Relaxed point defects in Mg2PN3 (Cmc21)

Each is one defect in a periodic cell, named by the atoms that it adds and removes. Nearby atoms may have rearranged, and its site needn't be the most stable one. Unless it was free, the lattice is the bulk crystal's, which may come from another functional.

B in place of one P atom (BMg24N36P11, charge -1, atomic moments summing to 0.7 μB), loosely relaxed in r2SCAN:
72
Lattice="9.7231 0 0 4.8615 8.4797 0 4.8615 2.8266 9.416" pbc="T T T"
Mg 3.257 3.763 0.008
Mg 6.468 3.763 0.007
Mg 8.137 6.595 0.012
Mg 11.309 6.596 0.011
Mg 1.535 0.967 0.094
Mg 8.191 0.965 0.096
N 8.362 4.561 0.221
N 11.087 4.563 0.221
N 6.223 7.357 0.227
N 13.225 7.354 0.225
N 3.497 1.712 0.251
N 6.232 1.712 0.254
N 9.726 2.243 0.608
N 4.864 5.019 0.581
N 9.725 7.864 0.594
B 9.725 1.975 2.205
P 4.86 4.722 2.25
Mg 6.437 7.547 2.345
Mg 13.008 7.544 2.343
P 9.721 7.561 2.256
Mg 3.237 1.87 2.367
Mg 6.484 1.871 2.371
Mg 8.165 4.678 2.35
Mg 11.279 4.677 2.35
N 8.466 1.116 2.539
N 10.981 1.118 2.544
N 3.496 3.925 2.588
N 6.225 3.927 2.59
N 8.356 6.763 2.587
N 11.086 6.763 2.587
N 9.719 3.417 2.937
N 4.858 6.257 2.939
N 9.719 9.099 2.942
P 9.725 3.725 4.557
P 14.587 6.566 4.604
P 9.725 9.391 4.607
Mg 13.034 9.446 4.647
Mg 16.138 9.446 4.647
Mg 6.458 3.77 4.713
Mg 12.989 3.767 4.714
Mg 8.131 6.582 4.708
Mg 11.317 6.581 4.705
N 3.495 1.708 4.942
N 6.232 1.712 4.938
N 6.224 7.378 4.936
N 13.226 7.377 4.934
N 8.364 4.538 4.952
N 11.086 4.538 4.951
N 9.725 2.208 5.31
N 4.863 5.034 5.294
N 9.728 7.855 5.29
P 14.583 4.746 6.975
P 9.722 7.56 6.957
P 14.583 10.402 6.966
Mg 8.129 4.706 7.07
Mg 11.318 4.705 7.069
Mg 13.002 7.555 7.075
Mg 16.166 7.555 7.076
Mg 11.32 10.376 7.081
Mg 17.848 10.374 7.083
N 6.22 3.94 7.307
N 13.223 3.938 7.306
N 8.358 6.763 7.295
N 11.085 6.762 7.298
N 13.223 9.605 7.318
N 15.942 9.604 7.319
N 14.581 6.284 7.64
N 9.722 9.094 7.641
N 9.722 3.457 7.663
P 9.726 3.745 9.328
P 14.587 6.545 9.335
P 9.726 9.383 9.311

B in place of one P atom (BMg24N36P11, charge +1, atomic moments summing to 0.7 μB), loosely relaxed in r2SCAN:
72
Lattice="9.7231 0 0 4.8615 8.4797 0 4.8615 2.8266 9.416" pbc="T T T"
Mg 3.242 3.765 0.022
Mg 6.428 3.766 0.008
N 8.341 4.547 0.164
N 11.07 4.587 0.228
N 13.233 7.438 0.237
N 3.452 1.691 0.276
N 6.227 7.377 0.263
N 6.208 1.694 0.36
N 9.726 2.244 0.625
N 4.826 5.055 0.581
N 9.691 7.841 0.576
B 9.825 2.196 2.136
P 4.83 4.745 2.242
P 9.695 7.556 2.238
Mg 8.142 4.681 2.301
Mg 3.12 1.882 2.372
Mg 6.14 1.975 2.423
Mg 11.282 4.77 2.366
Mg 6.464 7.44 2.381
Mg 13.069 7.521 2.36
N 3.477 3.915 2.569
N 6.212 3.974 2.573
N 8.38 6.699 2.582
N 11.117 6.869 2.591
N 9.393 0.873 2.732
N 10.813 1.013 2.676
N 9.71 3.472 2.906
N 9.548 9.08 2.928
N 4.84 6.254 2.954
P 9.722 3.755 4.549
P 14.586 6.563 4.617
P 9.683 9.371 4.576
Mg 6.459 3.79 4.699
Mg 12.978 3.793 4.698
Mg 8.141 6.563 4.705
Mg 11.314 6.635 4.706
N 6.257 1.68 4.762
N 3.497 1.741 4.95
N 8.358 4.53 4.949
N 11.077 4.586 4.891
N 6.234 7.357 4.938
Mg 13.074 9.398 4.887
Mg 16.171 9.399 4.881
N 13.227 7.363 4.97
N 9.758 2.247 5.299
N 4.858 5.029 5.278
N 9.705 7.87 5.301
P 14.572 4.746 6.936
Mg 8.123 4.709 7.046
Mg 11.283 4.739 6.982
P 9.704 7.571 6.974
Mg 11.297 10.356 7.009
P 14.592 10.437 6.96
Mg 12.997 7.516 7.127
Mg 16.177 7.533 7.099
Mg 17.86 10.402 7.082
N 6.196 3.902 7.247
N 13.215 9.617 7.238
N 13.19 3.974 7.271
N 8.353 6.761 7.314
N 11.065 6.77 7.306
N 15.947 9.607 7.275
N 14.612 6.261 7.64
N 9.733 3.479 7.681
N 9.713 9.121 7.651
Mg 6.386 3.762 9.345
Mg 13.008 3.838 9.342
P 14.587 6.569 9.311
P 9.722 9.42 9.321
P 9.698 3.73 9.354
Mg 12.98 9.421 9.386
Mg 16.182 9.455 9.413

B in place of one P atom (BMg24N36P11, charge +3, atomic moments summing to 0.7 μB), loosely relaxed in r2SCAN:
72
Lattice="9.7231 0 0 4.8615 8.4797 0 4.8615 2.8266 9.416" pbc="T T T"
Mg 3.269 3.765 0.006
Mg 6.428 3.773 -0.001
N 8.346 4.549 0.194
N 11.083 4.576 0.214
N 3.465 1.694 0.3
N 6.221 1.703 0.34
N 6.225 7.407 0.273
N 13.244 7.454 0.269
N 9.734 2.264 0.624
N 4.841 5.068 0.579
N 9.708 7.843 0.574
B 9.712 2.314 2.072
P 4.841 4.751 2.237
P 9.713 7.55 2.232
Mg 8.139 4.715 2.325
Mg 11.307 4.774 2.349
Mg 3.292 1.931 2.388
Mg 6.195 1.981 2.409
Mg 6.499 7.315 2.365
Mg 13.004 7.444 2.377
N 9.318 0.906 2.648
N 3.482 3.943 2.57
N 6.221 3.983 2.576
N 8.39 6.716 2.591
N 11.103 6.818 2.586
N 10.572 0.838 2.66
N 9.731 3.462 2.917
N 4.842 6.262 2.943
N 9.629 9.073 2.923
P 9.726 3.75 4.58
P 14.583 6.581 4.594
P 9.696 9.374 4.57
Mg 6.443 3.804 4.702
Mg 12.984 3.802 4.7
Mg 8.159 6.581 4.712
Mg 11.302 6.628 4.703
N 6.233 1.716 4.806
N 3.476 1.737 4.885
N 8.359 4.526 4.913
N 11.077 4.568 4.89
N 6.236 7.379 4.91
N 13.229 7.412 4.905
Mg 12.985 9.422 5.03
Mg 16.195 9.396 5.041
N 9.74 2.227 5.287
N 4.85 5.067 5.274
N 9.714 7.885 5.304
P 14.573 4.764 6.925
Mg 8.136 4.719 7.022
Mg 11.286 4.741 6.997
P 9.714 7.576 6.969
Mg 11.276 10.386 7.028
P 14.585 10.44 6.972
Mg 12.989 7.519 7.116
Mg 16.185 7.52 7.123
Mg 17.876 10.409 7.058
N 6.206 3.938 7.235
N 13.201 3.97 7.247
N 13.208 9.617 7.247
N 8.361 6.763 7.296
N 11.077 6.777 7.293
N 15.954 9.611 7.266
N 14.592 6.277 7.632
N 9.725 3.481 7.677
N 9.711 9.13 7.664
Mg 6.43 3.778 9.295
Mg 12.987 3.82 9.298
P 14.585 6.611 9.282
P 9.723 9.428 9.327
P 9.709 3.732 9.356
Mg 12.99 9.433 9.386
Mg 16.189 9.46 9.414

Mn in place of one P atom (Mg24MnN36P11, charge +2), relaxed in r2SCAN:
72
Lattice="9.7231 0 0 4.8615 8.4797 0 4.8615 2.8266 9.416" pbc="T T T"
Mg 3.282 3.764 -0.001
Mg 6.439 3.763 0.001
N 8.358 4.531 0.231
N 11.087 4.535 0.232
N 3.499 1.706 0.264
N 6.229 1.706 0.264
N 6.225 7.38 0.259
N 13.226 7.38 0.26
N 9.723 2.197 0.511
N 4.864 5.038 0.587
N 9.724 7.846 0.586
Mn 9.724 1.913 2.229
P 4.86 4.734 2.247
Mg 8.11 4.725 2.343
Mg 11.335 4.732 2.342
P 9.723 7.551 2.251
Mg 3.332 1.901 2.378
Mg 6.388 1.9 2.38
Mg 6.47 7.454 2.373
Mg 12.978 7.457 2.378
N 8.343 1.07 2.62
N 11.104 1.062 2.61
N 3.493 3.94 2.588
N 6.224 3.938 2.588
N 8.368 6.745 2.592
N 11.079 6.751 2.596
N 4.86 6.261 2.939
N 9.718 9.078 2.942
N 9.731 3.473 2.971
P 14.587 6.573 4.595
P 9.723 9.385 4.598
Mg 6.443 3.779 4.712
P 9.725 3.77 4.672
Mg 13.004 3.779 4.712
Mg 8.144 6.603 4.716
Mg 11.303 6.607 4.716
Mg 12.986 9.417 4.837
Mg 16.184 9.418 4.827
N 3.5 1.724 4.916
N 6.226 1.724 4.914
N 8.355 4.549 4.949
N 6.23 7.377 4.92
N 13.22 7.377 4.916
N 11.092 4.553 4.953
N 9.725 2.221 5.3
N 4.863 5.048 5.286
N 9.724 7.87 5.305
P 14.584 4.749 6.942
Mg 12.983 7.533 7.048
Mg 16.187 7.535 7.049
P 9.721 7.571 6.969
P 14.583 10.4 6.974
Mg 17.872 10.374 7.049
Mg 8.135 4.724 7.072
Mg 11.311 4.722 7.078
Mg 11.299 10.372 7.051
N 6.223 3.948 7.28
N 13.221 3.949 7.282
N 8.362 6.766 7.301
N 11.082 6.766 7.3
N 13.216 9.59 7.277
N 15.952 9.593 7.279
N 14.583 6.291 7.619
N 9.718 3.449 7.666
N 9.722 9.109 7.662
P 9.725 3.726 9.334
P 14.585 6.614 9.263
P 9.726 9.399 9.325
Mg 6.478 3.744 9.356
Mg 12.97 3.743 9.357
Mg 12.991 9.422 9.406
Mg 16.18 9.426 9.407

Mn in place of one P atom (Mg24MnN36P11, atomic moments summing to 1.9 μB), relaxed in r2SCAN:
72
Lattice="9.7231 0 0 4.8615 8.4797 0 4.8615 2.8266 9.416" pbc="T T T"
Mg 1.587 0.936 0.001
Mg 8.133 0.933 0.003
Mg 3.273 3.767 0.003
Mg 6.452 3.768 0.001
N 3.501 1.714 0.236
N 6.224 1.717 0.239
N 8.363 4.549 0.203
N 11.086 4.549 0.206
N 6.229 7.363 0.236
N 13.22 7.36 0.238
N 9.721 2.202 0.485
N 4.865 5.033 0.586
N 9.726 7.858 0.588
Mn 9.722 1.896 2.283
P 4.861 4.734 2.252
Mg 8.137 4.717 2.321
Mg 11.309 4.717 2.324
P 9.723 7.555 2.255
Mg 3.309 1.89 2.359
Mg 6.415 1.89 2.361
Mg 6.462 7.487 2.356
Mg 12.982 7.488 2.358
N 8.263 1.037 2.615
N 11.182 1.038 2.611
N 3.494 3.939 2.583
N 6.228 3.94 2.587
N 8.364 6.752 2.591
N 11.08 6.752 2.594
N 4.858 6.263 2.942
N 9.721 9.086 2.948
N 9.721 3.559 2.984
P 9.726 3.787 4.642
P 14.587 6.563 4.61
P 9.725 9.393 4.611
Mg 6.46 3.773 4.718
Mg 12.99 3.771 4.715
Mg 8.137 6.592 4.716
Mg 11.31 6.593 4.716
Mg 16.181 9.415 4.749
Mg 12.989 9.415 4.754
N 3.503 1.719 4.944
N 6.222 1.72 4.946
N 6.228 7.362 4.943
N 13.222 7.36 4.943
N 8.356 4.559 4.999
N 11.098 4.559 4.995
N 9.727 2.225 5.288
N 4.864 5.027 5.287
N 9.725 7.862 5.299
P 14.584 4.74 6.955
P 9.721 7.568 6.965
P 14.584 10.401 6.951
Mg 8.13 4.721 7.089
Mg 11.316 4.721 7.088
Mg 12.991 7.54 7.068
Mg 16.177 7.54 7.067
Mg 11.305 10.374 7.064
Mg 17.863 10.375 7.063
N 6.222 3.939 7.294
N 13.222 3.94 7.297
N 8.36 6.772 7.306
N 11.082 6.772 7.307
N 13.219 9.597 7.276
N 15.948 9.597 7.28
N 14.583 6.287 7.61
N 9.719 9.104 7.649
N 9.721 3.446 7.655
P 9.725 3.739 9.318
P 14.586 6.57 9.278
P 9.725 9.393 9.314
Mg 13.001 9.424 9.4
Mg 16.17 9.423 9.4

Mn in place of one P atom (Mg24MnN36P11, charge -2, atomic moments summing to 3.6 μB), loosely relaxed in r2SCAN:
72
Lattice="9.7231 0 0 4.8615 8.4797 0 4.8615 2.8266 9.416" pbc="T T T"
Mg 1.559 0.946 0.151
Mg 8.171 0.943 0.15
N 3.512 1.735 0.207
N 6.22 1.734 0.207
N 8.366 4.569 0.163
N 11.084 4.572 0.163
N 6.231 7.328 0.216
N 13.218 7.324 0.222
N 9.729 2.236 0.379
N 4.866 5.012 0.584
N 9.726 7.873 0.598
Mg 3.298 1.865 2.341
Mg 6.427 1.865 2.343
P 4.86 4.719 2.256
Mg 8.158 4.707 2.282
Mg 11.287 4.704 2.279
Mg 6.468 7.458 2.347
P 9.721 7.548 2.264
Mn 9.721 1.913 2.353
Mg 12.972 7.457 2.352
N 1.563 0.928 2.539
N 8.156 0.925 2.549
N 3.489 3.927 2.584
N 6.231 3.928 2.587
N 8.37 6.733 2.588
N 11.069 6.729 2.592
N 4.858 6.241 2.946
N 9.722 3.72 3.047
N 9.722 9.082 2.96
P 14.586 6.549 4.621
P 9.725 9.397 4.622
Mg 12.992 9.413 4.614
Mg 16.174 9.416 4.606
Mg 6.481 3.77 4.739
P 9.726 3.848 4.655
Mg 12.969 3.77 4.737
Mg 8.128 6.582 4.718
Mg 11.317 6.58 4.718
N 13.224 7.349 4.949
N 6.223 7.355 4.948
N 3.505 1.717 4.97
N 6.218 1.72 4.975
N 8.345 4.58 5.092
N 11.108 4.578 5.093
N 9.725 2.241 5.282
N 4.865 5.004 5.283
N 9.725 7.854 5.297
P 14.583 10.408 6.932
P 14.585 4.744 6.973
P 9.721 7.57 6.964
Mg 8.114 4.722 7.148
Mg 11.334 4.721 7.149
Mg 12.993 7.568 7.055
Mg 16.174 7.569 7.054
Mg 11.316 10.391 7.088
Mg 17.85 10.39 7.082
N 6.219 3.943 7.319
N 13.229 3.941 7.32
N 8.358 6.787 7.313
N 11.083 6.787 7.315
N 13.224 9.612 7.293
N 15.943 9.612 7.296
N 14.581 6.329 7.542
N 9.718 9.104 7.637
N 9.721 3.443 7.656
P 14.588 6.548 9.233
P 9.727 3.749 9.304
P 9.725 9.374 9.304
Mg 8.118 6.604 9.412
Mg 11.33 6.602 9.412
Mg 13.012 9.431 9.393
Mg 16.16 9.432 9.391

Mn in place of one P atom (Mg24MnN36P11, charge -4, atomic moments summing to 3.8 μB), loosely relaxed in r2SCAN:
72
Lattice="9.7231 0 0 4.8615 8.4797 0 4.8615 2.8266 9.416" pbc="T T T"
Mg 8.16 6.609 0.002
Mg 11.281 6.604 0.021
N 3.523 1.785 0.161
N 6.21 1.774 0.161
N 8.365 4.589 0.159
N 11.085 4.579 0.164
N 6.249 7.291 0.169
N 13.197 7.284 0.163
Mg 8.182 0.942 0.275
Mg 1.536 0.954 0.268
N 9.713 2.257 0.395
N 4.863 5.008 0.588
N 9.718 7.913 0.605
Mn 9.718 1.456 2.347
Mg 3.411 1.931 2.299
Mg 6.315 1.925 2.305
Mg 8.197 4.64 2.287
Mg 11.254 4.624 2.293
P 4.86 4.75 2.267
Mg 6.447 7.534 2.315
Mg 13.002 7.521 2.316
P 9.717 7.551 2.267
N 1.829 0.968 2.515
N 7.89 0.952 2.521
N 11.068 6.705 2.549
N 3.503 3.956 2.611
N 6.225 3.956 2.594
N 8.371 6.709 2.564
N 4.866 6.262 2.947
N 9.717 3.613 3.038
N 9.721 9.077 2.996
Mg 12.976 9.441 4.527
Mg 16.194 9.45 4.518
P 9.725 3.822 4.611
P 14.59 6.569 4.621
Mg 6.488 3.763 4.746
Mg 8.12 6.575 4.688
Mg 11.327 6.569 4.669
P 9.724 9.402 4.657
Mg 12.971 3.761 4.779
N 3.518 1.714 5.045
N 6.204 1.728 5.035
N 6.228 7.37 4.957
N 13.217 7.352 4.956
N 8.347 4.576 5.091
N 11.103 4.578 5.088
N 9.728 2.236 5.306
N 4.879 5.02 5.287
N 9.735 7.834 5.287
P 14.583 10.409 6.934
P 14.588 4.757 6.987
P 9.726 7.563 6.951
Mg 8.11 4.724 7.148
Mg 11.333 4.721 7.149
Mg 12.99 7.585 7.054
Mg 16.171 7.594 7.052
Mg 11.322 10.399 7.133
Mg 17.844 10.39 7.146
N 6.22 3.955 7.332
N 13.227 3.951 7.3
N 8.356 6.792 7.301
N 11.083 6.784 7.317
N 13.229 9.617 7.323
N 15.932 9.623 7.342
N 14.581 6.348 7.543
N 9.716 3.448 7.648
N 9.725 9.086 7.626
P 9.724 3.78 9.28
P 14.584 6.542 9.251
P 9.726 9.364 9.289
Mg 8.107 6.634 9.386
Mg 11.343 6.629 9.402

Mn in place of one P atom (Mg24MnN36P11, charge -3, atomic moments summing to 4.4 μB), loosely relaxed in r2SCAN:
72
Lattice="9.7231 0 0 4.8615 8.4797 0 4.8615 2.8266 9.416" pbc="T T T"
Mg 11.292 6.599 0.001
Mg 1.576 0.95 0.227
Mg 8.147 0.949 0.23
N 3.52 1.763 0.17
N 6.205 1.766 0.171
N 8.368 4.562 0.165
N 11.078 4.564 0.169
N 6.234 7.319 0.206
N 13.217 7.317 0.214
N 9.725 2.217 0.337
N 4.867 5.012 0.588
N 9.725 7.892 0.605
Mn 9.721 1.843 2.334
Mg 3.348 1.883 2.318
Mg 6.373 1.884 2.319
P 4.861 4.732 2.263
Mg 8.171 4.663 2.283
Mg 11.272 4.664 2.288
Mg 6.491 7.466 2.345
P 9.722 7.543 2.269
Mg 12.955 7.466 2.351
N 1.713 0.907 2.496
N 8.006 0.906 2.495
N 3.496 3.937 2.595
N 6.224 3.937 2.602
N 8.382 6.701 2.577
N 11.061 6.702 2.58
N 4.861 6.256 2.94
N 9.72 9.073 2.979
N 9.719 3.722 3.073
Mg 12.978 9.427 4.524
Mg 16.194 9.427 4.523
P 14.588 6.558 4.616
P 9.725 9.402 4.637
P 9.725 3.847 4.656
Mg 8.129 6.571 4.706
Mg 11.317 6.575 4.708
Mg 6.486 3.767 4.767
Mg 12.964 3.769 4.761
N 6.227 7.362 4.943
N 13.223 7.358 4.939
N 3.513 1.721 5.001
N 6.216 1.718 5.003
N 8.346 4.581 5.126
N 11.106 4.582 5.119
N 9.728 2.227 5.288
N 4.864 5.015 5.28
N 9.722 7.849 5.296
P 14.585 10.4 6.934
P 14.583 4.748 6.979
P 9.72 7.573 6.961
Mg 12.995 7.582 7.04
Mg 16.175 7.582 7.042
Mg 11.324 10.393 7.107
Mg 17.845 10.396 7.103
Mg 8.11 4.725 7.172
Mg 11.334 4.726 7.165
N 6.218 3.944 7.308
N 13.224 3.946 7.308
N 8.357 6.797 7.318
N 11.086 6.799 7.315
N 13.229 9.611 7.321
N 15.941 9.612 7.326
N 14.583 6.342 7.53
N 9.718 9.104 7.636
N 9.722 3.438 7.651
P 14.586 6.529 9.229
P 9.725 3.762 9.288
P 9.725 9.373 9.301
Mg 8.112 6.62 9.407
Mg 11.335 6.62 9.4
Mg 13.019 9.425 9.414

Mn in place of one P atom (Mg24MnN36P11, charge -1, atomic moments summing to 2.8 μB), loosely relaxed in r2SCAN:
72
Lattice="9.7231 0 0 4.8615 8.4797 0 4.8615 2.8266 9.416" pbc="T T T"
Mg 1.588 0.926 0.043
Mg 8.148 0.933 0.043
Mg 3.262 3.772 0.004
Mg 6.458 3.77 0.001
N 3.511 1.724 0.219
N 6.224 1.723 0.224
N 8.367 4.532 0.198
N 11.081 4.543 0.201
N 6.234 7.338 0.223
N 13.221 7.344 0.23
N 9.741 2.173 0.397
N 4.863 5.022 0.586
N 9.726 7.862 0.594
Mg 3.31 1.886 2.345
Mn 9.728 1.878 2.281
P 4.858 4.734 2.256
Mg 8.15 4.702 2.317
Mg 11.286 4.702 2.322
Mg 6.47 7.481 2.341
Mg 12.977 7.494 2.35
P 9.723 7.554 2.261
Mg 6.416 1.889 2.352
N 1.519 1.002 2.555
N 8.208 1.017 2.584
N 3.491 3.938 2.589
N 6.224 3.94 2.594
N 8.369 6.742 2.591
N 11.078 6.746 2.594
N 4.856 6.264 2.939
N 9.71 3.627 3.041
N 9.722 9.087 2.954
P 14.585 6.567 4.609
P 9.723 9.396 4.618
Mg 6.469 3.776 4.738
P 9.72 3.826 4.653
Mg 12.977 3.776 4.732
Mg 8.129 6.589 4.719
Mg 11.316 6.591 4.719
Mg 12.987 9.434 4.693
Mg 16.178 9.432 4.677
N 6.224 7.373 4.938
N 13.223 7.37 4.941
N 3.503 1.72 4.955
N 6.215 1.723 4.965
N 8.344 4.576 5.063
N 11.101 4.577 5.052
N 9.726 2.236 5.294
N 4.863 5.027 5.279
N 9.723 7.859 5.299
P 14.585 10.4 6.947
P 14.585 4.742 6.957
P 9.719 7.57 6.966
Mg 8.124 4.724 7.122
Mg 11.322 4.724 7.116
Mg 12.995 7.55 7.062
Mg 16.173 7.553 7.059
Mg 11.312 10.377 7.075
Mg 17.854 10.379 7.069
N 6.221 3.937 7.295
N 13.224 3.939 7.294
N 8.357 6.783 7.314
N 11.082 6.783 7.313
N 13.223 9.598 7.293
N 15.945 9.599 7.297
N 14.583 6.302 7.58
N 9.716 9.105 7.643
N 9.723 3.441 7.657
P 9.729 3.74 9.31
P 14.59 6.531 9.265
P 9.725 9.381 9.309
Mg 13.012 9.408 9.403
Mg 16.166 9.414 9.404

Mn in place of one P atom (Mg24MnN36P11, charge +1, atomic moments summing to 1 μB), loosely relaxed in r2SCAN:
72
Lattice="9.7231 0 0 4.8615 8.4797 0 4.8615 2.8266 9.416" pbc="T T T"
Mg 3.277 3.767 0.001
Mg 6.446 3.768 0.001
N 3.499 1.71 0.25
N 8.36 4.543 0.216
N 11.087 4.543 0.218
N 6.226 1.711 0.252
N 6.225 7.382 0.255
N 13.226 7.382 0.257
N 9.72 2.201 0.504
N 4.864 5.04 0.585
N 9.726 7.849 0.585
P 4.86 4.738 2.248
Mn 9.723 1.873 2.265
Mg 8.13 4.716 2.332
Mg 11.316 4.719 2.332
P 9.722 7.553 2.252
Mg 3.325 1.899 2.366
Mg 6.399 1.899 2.368
Mg 6.468 7.466 2.375
Mg 12.978 7.469 2.379
N 8.298 1.063 2.624
N 11.15 1.059 2.617
N 3.496 3.94 2.583
N 6.225 3.941 2.585
N 8.367 6.748 2.592
N 11.078 6.75 2.595
N 4.859 6.264 2.942
N 9.72 9.084 2.943
N 9.724 3.507 2.973
P 9.726 3.766 4.643
P 14.587 6.568 4.603
P 9.725 9.388 4.602
Mg 6.453 3.779 4.711
Mg 12.995 3.778 4.71
Mg 8.142 6.596 4.716
Mg 11.306 6.597 4.716
Mg 12.985 9.413 4.818
Mg 16.185 9.413 4.811
N 3.502 1.722 4.926
N 6.223 1.725 4.927
N 6.228 7.37 4.933
N 13.221 7.369 4.931
N 8.359 4.55 4.965
N 11.092 4.552 4.966
N 9.726 2.217 5.294
N 4.864 5.039 5.284
N 9.726 7.867 5.303
P 14.584 4.745 6.945
P 9.721 7.571 6.969
P 14.584 10.402 6.962
Mg 8.135 4.723 7.073
Mg 11.31 4.723 7.075
Mg 12.988 7.532 7.066
Mg 16.18 7.534 7.065
Mg 11.301 10.374 7.054
Mg 17.867 10.375 7.052
N 6.223 3.944 7.281
N 13.221 3.944 7.283
N 8.361 6.77 7.301
N 11.082 6.77 7.302
N 13.217 9.592 7.274
N 15.95 9.594 7.277
N 14.583 6.284 7.62
N 9.72 3.449 7.659
N 9.72 9.112 7.658
P 9.725 3.731 9.326
P 14.586 6.59 9.28
P 9.725 9.402 9.324
Mg 6.462 3.76 9.372
Mg 12.983 3.759 9.372
Mg 12.993 9.425 9.405
Mg 16.179 9.425 9.405
